Relaxed structures from a DFT study of InCl3 adsorbed on bare anatase TiO2(101)

They can include metastable forms and reference structures, such as a clean host or a free molecule. Learned potentials proposed many of the starting structures, and made any amorphous part.

A slab (Cl3InO96Ti48), relaxed in r2SCAN+rVV10 with the first 36 atoms held:
148
Lattice="11.3252 0 0 0 10.2475 0 0 0 34" pbc="T T F"
O 3.773 1.525 5
O 7.548 1.525 5
O 11.323 1.525 5
O 1.885 6.649 5
O 5.661 6.649 5
O 9.436 6.649 5
O 1.886 3.627 5.66
O 5.661 3.627 5.66
O 9.436 3.627 5.66
O 3.773 8.751 5.66
O 7.548 8.751 5.66
O 11.323 8.751 5.66
Ti 3.774 3.12 5.878
Ti 7.549 3.12 5.878
Ti 11.324 3.12 5.878
Ti 1.886 8.243 5.878
Ti 5.661 8.243 5.878
Ti 9.436 8.243 5.878
Ti 3.773 0.345 6.408
Ti 7.548 0.345 6.408
Ti 11.323 0.345 6.408
O 3.773 5.083 6.402
O 7.548 5.083 6.402
O 11.323 5.083 6.402
Ti 1.885 5.469 6.408
Ti 5.66 5.469 6.408
Ti 9.435 5.469 6.408
O 1.886 10.207 6.402
O 5.661 10.207 6.402
O 9.436 10.207 6.402
O 3.773 2.171 7.378
O 7.549 2.171 7.378
O 11.324 2.171 7.378
O 1.886 7.295 7.378
O 5.661 7.295 7.378
O 9.436 7.295 7.378
O 3.773 10.169 8.448
O 7.549 10.168 8.449
O 11.322 10.168 8.449
O 1.886 5.035 8.46
O 5.66 5.035 8.459
O 9.435 5.038 8.453
Ti 3.773 1.681 9.309
Ti 7.548 1.673 9.319
Ti 11.323 1.673 9.319
Ti 1.882 6.781 9.32
Ti 5.664 6.781 9.32
Ti 9.436 6.792 9.322
O 1.887 2.074 9.371
O 5.659 2.074 9.371
O 9.435 2.074 9.371
O 3.773 7.189 9.37
O 7.547 7.191 9.371
O 11.324 7.191 9.371
O 1.885 8.689 9.931
O 5.66 8.688 9.931
O 9.435 8.689 9.936
O 3.773 3.563 9.958
O 7.547 3.565 9.956
O 11.323 3.565 9.956
Ti 1.884 3.948 10.019
Ti 5.662 3.948 10.018
Ti 9.435 3.954 9.999
Ti 0 9.074 9.988
Ti 3.773 9.062 9.975
Ti 7.546 9.073 9.988
O 0.003 0.615 10.841
O 3.773 0.616 10.84
O 7.542 0.615 10.841
O 5.661 5.731 10.85
O 9.435 5.736 10.844
O 1.885 5.731 10.85
O 3.772 8.66 11.939
O 1.886 3.523 11.992
O 5.658 3.523 11.992
O 9.436 3.535 11.971
O 0.001 8.663 11.95
O 7.544 8.663 11.95
Ti 3.772 0.232 12.758
Ti 7.547 0.206 12.803
Ti 11.323 0.206 12.803
O 9.435 0.599 12.85
Ti 1.875 5.298 12.82
Ti 5.669 5.298 12.819
Ti 9.435 5.319 12.819
O 1.887 0.592 12.869
O 5.657 0.592 12.869
O 3.772 5.699 12.858
O 7.547 5.701 12.862
O 11.323 5.702 12.862
O 1.884 7.199 13.423
O 5.66 7.2 13.423
O 9.435 7.202 13.421
Ti 3.772 7.574 13.437
O -0.001 2.075 13.464
O 3.772 2.069 13.478
O 7.545 2.076 13.462
Ti 9.435 2.481 13.502
Ti -0.001 7.603 13.475
Ti 7.546 7.603 13.475
Ti 1.881 2.47 13.563
Ti 5.664 2.47 13.563
O 3.772 9.356 14.313
O 7.555 9.361 14.331
O 11.314 9.361 14.331
O 1.883 4.245 14.373
O 5.661 4.245 14.373
O 9.434 4.248 14.36
O 9.433 2.015 15.44
O 3.772 7.127 15.415
O 7.548 7.123 15.421
O 11.32 7.123 15.421
O 1.876 2.006 15.506
O 5.668 2.006 15.506
Ti 3.771 9.048 16.217
O 1.885 9.372 16.332
O 5.658 9.372 16.332
Ti 1.874 3.826 16.418
Ti 5.669 3.826 16.417
Ti 9.434 3.843 16.41
O 0 4.232 16.412
O 7.543 4.232 16.413
O 3.772 4.267 16.398
Ti 7.543 8.971 16.367
Ti 11.324 8.971 16.367
O 9.434 9.351 16.363
Ti 9.434 1.061 16.937
Ti 0 6.197 16.934
Ti 3.772 6.172 16.902
Ti 7.544 6.198 16.935
O 3.772 0.545 17.102
O 7.562 0.56 17.133
O 11.306 0.561 17.132
Ti 1.866 1.054 17.078
Ti 5.677 1.055 17.078
O 1.892 5.707 17.155
O 5.651 5.707 17.155
O 9.434 5.693 17.152
O 9.434 2.666 17.81
O 0.014 7.805 17.787
O 7.528 7.806 17.787
O 3.771 7.856 17.793
O 1.891 2.707 17.852
O 5.652 2.707 17.851
Cl 1.858 0.023 19.553
Cl 5.684 0.025 19.554
In 3.771 8.835 19.638
Cl 3.771 7.124 21.19

A slab (Cl3InO96Ti48), relaxed in r2SCAN+rVV10 with the first 36 atoms held:
148
Lattice="11.3252 0 0 0 10.2475 0 0 0 34" pbc="T T F"
O 3.773 1.525 5
O 7.548 1.525 5
O 11.323 1.525 5
O 1.885 6.649 5
O 5.661 6.649 5
O 9.436 6.649 5
O 1.886 3.627 5.66
O 5.661 3.627 5.66
O 9.436 3.627 5.66
O 3.773 8.751 5.66
O 7.548 8.751 5.66
O 11.323 8.751 5.66
Ti 3.774 3.12 5.878
Ti 7.549 3.12 5.878
Ti 11.324 3.12 5.878
Ti 1.886 8.243 5.878
Ti 5.661 8.243 5.878
Ti 9.436 8.243 5.878
Ti 3.773 0.345 6.408
Ti 7.548 0.345 6.408
Ti 11.323 0.345 6.408
O 3.773 5.083 6.402
O 7.548 5.083 6.402
O 11.323 5.083 6.402
Ti 1.885 5.469 6.408
Ti 5.66 5.469 6.408
Ti 9.435 5.469 6.408
O 1.886 10.207 6.402
O 5.661 10.207 6.402
O 9.436 10.207 6.402
O 3.773 2.171 7.378
O 7.549 2.171 7.378
O 11.324 2.171 7.378
O 1.886 7.295 7.378
O 5.661 7.295 7.378
O 9.436 7.295 7.378
O 1.886 5.042 8.449
O 9.435 5.042 8.449
O 5.661 5.042 8.456
O 3.773 10.162 8.457
O 7.548 10.162 8.457
O 11.324 10.164 8.453
Ti 3.774 1.664 9.315
Ti 7.548 1.664 9.315
Ti 11.324 1.672 9.32
Ti 1.885 6.795 9.32
Ti 5.661 6.79 9.32
Ti 9.437 6.795 9.32
O 1.888 2.069 9.37
O 5.661 2.069 9.374
O 9.434 2.069 9.37
O 3.773 7.194 9.372
O 7.549 7.194 9.372
O 11.324 7.197 9.371
O 3.775 3.565 9.941
O 7.547 3.565 9.941
O 11.324 3.566 9.939
O 5.661 8.688 9.945
Ti 1.889 3.949 9.988
Ti 5.661 3.949 10.002
Ti 9.434 3.949 9.988
O 1.886 8.688 9.952
O 9.436 8.688 9.952
Ti 3.775 9.066 10.008
Ti 7.547 9.066 10.008
Ti 11.324 9.079 9.997
O 3.776 0.61 10.847
O 7.546 0.61 10.847
O 11.324 0.618 10.844
O 1.886 5.733 10.841
O 5.661 5.74 10.85
O 9.436 5.733 10.841
O 1.887 3.533 11.956
O 5.661 3.536 11.966
O 9.435 3.533 11.956
O 3.788 8.65 11.977
O 7.534 8.65 11.977
O 11.324 8.671 11.964
Ti 3.775 0.195 12.793
Ti 7.547 0.195 12.793
Ti 11.324 0.207 12.814
Ti 1.881 5.323 12.804
Ti 5.661 5.328 12.813
Ti 9.441 5.323 12.803
O 1.888 0.589 12.856
O 5.661 0.583 12.87
O 9.435 0.588 12.856
O 3.774 5.716 12.868
O 7.548 5.716 12.868
O 11.324 5.704 12.865
O 3.775 2.077 13.44
O 7.547 2.077 13.44
O 11.324 2.081 13.443
O 1.877 7.205 13.411
O 9.445 7.205 13.411
Ti 1.891 2.479 13.485
Ti 5.661 2.475 13.499
Ti 9.432 2.479 13.485
O 5.661 7.188 13.521
Ti 3.764 7.584 13.533
Ti 7.558 7.584 13.533
Ti 11.324 7.61 13.489
O 1.889 4.237 14.342
O 5.661 4.242 14.343
O 9.434 4.237 14.342
O 3.76 9.372 14.347
O 7.562 9.372 14.347
O 11.324 9.373 14.357
O 1.889 1.999 15.44
O 9.433 1.999 15.44
O 11.324 7.139 15.431
O 5.661 2.032 15.456
O 3.636 7.146 15.475
O 7.686 7.146 15.475
Ti 3.803 9.019 16.322
Ti 7.52 9.019 16.322
O 5.661 9.462 16.255
Ti 1.867 3.827 16.382
Ti 9.456 3.827 16.382
Ti 5.661 3.875 16.368
O 11.324 4.219 16.363
O 3.76 4.27 16.379
O 7.562 4.27 16.378
Ti 11.324 8.973 16.398
O 1.897 9.351 16.43
O 9.425 9.351 16.43
Ti 11.324 6.199 16.937
Ti 1.889 1.063 16.954
Ti 5.661 1.111 16.989
Ti 9.433 1.063 16.954
O 5.661 5.743 16.997
Ti 3.723 6.139 16.997
Ti 7.6 6.139 16.997
O 1.856 5.686 17.146
O 9.466 5.686 17.146
O 3.777 0.582 17.157
O 7.546 0.582 17.157
O 11.324 0.562 17.157
O 1.88 2.678 17.802
O 5.661 2.74 17.802
O 9.443 2.678 17.802
O 11.324 7.795 17.805
O 4.074 7.883 17.766
O 7.249 7.883 17.766
In 5.661 7.41 19.215
Cl 3.917 5.667 19.548
Cl 7.405 5.667 19.548
Cl 5.662 9.526 20.211

A slab (Cl3InO96Ti48), relaxed in r2SCAN+rVV10 with the first 36 atoms held:
148
Lattice="11.3252 0 0 0 10.2475 0 0 0 34" pbc="T T F"
O 3.773 1.525 5
O 7.548 1.525 5
O 11.323 1.525 5
O 1.885 6.649 5
O 5.661 6.649 5
O 9.436 6.649 5
O 1.886 3.627 5.66
O 5.661 3.627 5.66
O 9.436 3.627 5.66
O 3.773 8.751 5.66
O 7.548 8.751 5.66
O 11.323 8.751 5.66
Ti 3.774 3.12 5.878
Ti 7.549 3.12 5.878
Ti 11.324 3.12 5.878
Ti 1.886 8.243 5.878
Ti 5.661 8.243 5.878
Ti 9.436 8.243 5.878
Ti 3.773 0.345 6.408
Ti 7.548 0.345 6.408
Ti 11.323 0.345 6.408
O 3.773 5.083 6.402
O 7.548 5.083 6.402
O 11.323 5.083 6.402
Ti 1.885 5.469 6.408
Ti 5.66 5.469 6.408
Ti 9.435 5.469 6.408
O 1.886 10.207 6.402
O 5.661 10.207 6.402
O 9.436 10.207 6.402
O 3.773 2.171 7.378
O 7.549 2.171 7.378
O 11.324 2.171 7.378
O 1.886 7.295 7.378
O 5.661 7.295 7.378
O 9.436 7.295 7.378
O 1.886 5.046 8.448
O 5.662 5.044 8.449
O 9.435 5.044 8.449
O 3.773 10.159 8.46
O 7.548 10.162 8.454
O 11.324 10.159 8.46
Ti 3.777 1.658 9.319
Ti 7.549 1.669 9.321
Ti 11.32 1.658 9.319
Ti 1.886 6.805 9.31
Ti 5.662 6.797 9.319
Ti 9.436 6.797 9.319
O 1.886 2.065 9.37
O 5.661 2.067 9.371
O 9.437 2.067 9.371
O 0 7.198 9.371
O 3.772 7.198 9.371
O 7.549 7.198 9.37
O 3.774 3.565 9.93
O 7.549 3.566 9.936
O 11.324 3.565 9.931
Ti 1.886 3.938 9.975
Ti 5.659 3.95 9.988
Ti 9.438 3.95 9.988
O 1.886 8.687 9.959
O 5.661 8.689 9.956
O 9.437 8.689 9.956
Ti 3.775 9.072 10.018
Ti 7.548 9.078 9.999
Ti 11.322 9.072 10.018
O 3.774 0.608 10.85
O 7.549 0.612 10.844
O 11.323 0.608 10.85
O 1.886 5.74 10.84
O 5.656 5.739 10.841
O 9.441 5.739 10.841
O 1.886 3.537 11.939
O 5.658 3.539 11.95
O 9.44 3.54 11.95
O 0.001 8.648 11.992
O 3.772 8.648 11.992
O 7.549 8.659 11.97
Ti 3.784 0.175 12.819
Ti 7.549 0.197 12.819
Ti 11.315 0.176 12.819
Ti 5.661 5.33 12.803
Ti 9.437 5.33 12.803
Ti 1.887 5.356 12.759
O 7.549 5.724 12.85
O 1.886 0.576 12.857
O 5.661 0.579 12.861
O 9.437 0.579 12.861
O 0.002 5.717 12.869
O 3.772 5.717 12.869
O 3.774 2.077 13.423
O 7.549 2.08 13.421
O 11.324 2.077 13.423
Ti 1.887 2.451 13.437
Ti 5.66 2.479 13.475
Ti 9.439 2.48 13.475
O 1.886 7.193 13.478
O 5.66 7.2 13.462
O 9.438 7.2 13.463
Ti 7.549 7.606 13.501
Ti 3.778 7.595 13.563
Ti 11.32 7.595 13.563
O 1.887 4.233 14.313
O 5.67 4.238 14.331
O 9.429 4.238 14.331
O 3.776 9.37 14.372
O 7.549 9.373 14.359
O 11.323 9.37 14.372
O 1.886 2.004 15.415
O 5.663 2.001 15.421
O 9.435 2.001 15.422
O 7.549 7.14 15.44
O 3.783 7.131 15.506
O 11.316 7.131 15.506
Ti 1.887 3.926 16.217
O 0.001 4.25 16.332
O 3.774 4.25 16.332
Ti 5.659 3.849 16.367
Ti 9.439 3.848 16.368
O 7.55 4.228 16.363
Ti 3.784 8.952 16.416
Ti 7.549 8.968 16.409
Ti 11.315 8.951 16.418
O 1.887 9.393 16.397
O 5.659 9.358 16.412
O 9.44 9.357 16.412
Ti 1.887 1.049 16.901
Ti 5.659 1.075 16.935
Ti 9.44 1.075 16.935
Ti 7.55 6.187 16.937
O 1.887 5.671 17.101
O 5.678 5.686 17.132
O 9.421 5.686 17.133
Ti 3.793 6.18 17.078
Ti 11.307 6.179 17.077
O 0.007 0.585 17.156
O 3.766 0.585 17.155
O 7.549 0.57 17.153
O 1.887 2.733 17.792
O 5.644 2.683 17.788
O 9.455 2.683 17.788
O 7.55 7.791 17.809
O 0.006 7.832 17.851
O 3.768 7.832 17.851
In 1.89 3.711 19.638
Cl 11.301 5.147 19.552
Cl 3.801 5.151 19.553
Cl 1.896 2.001 21.191
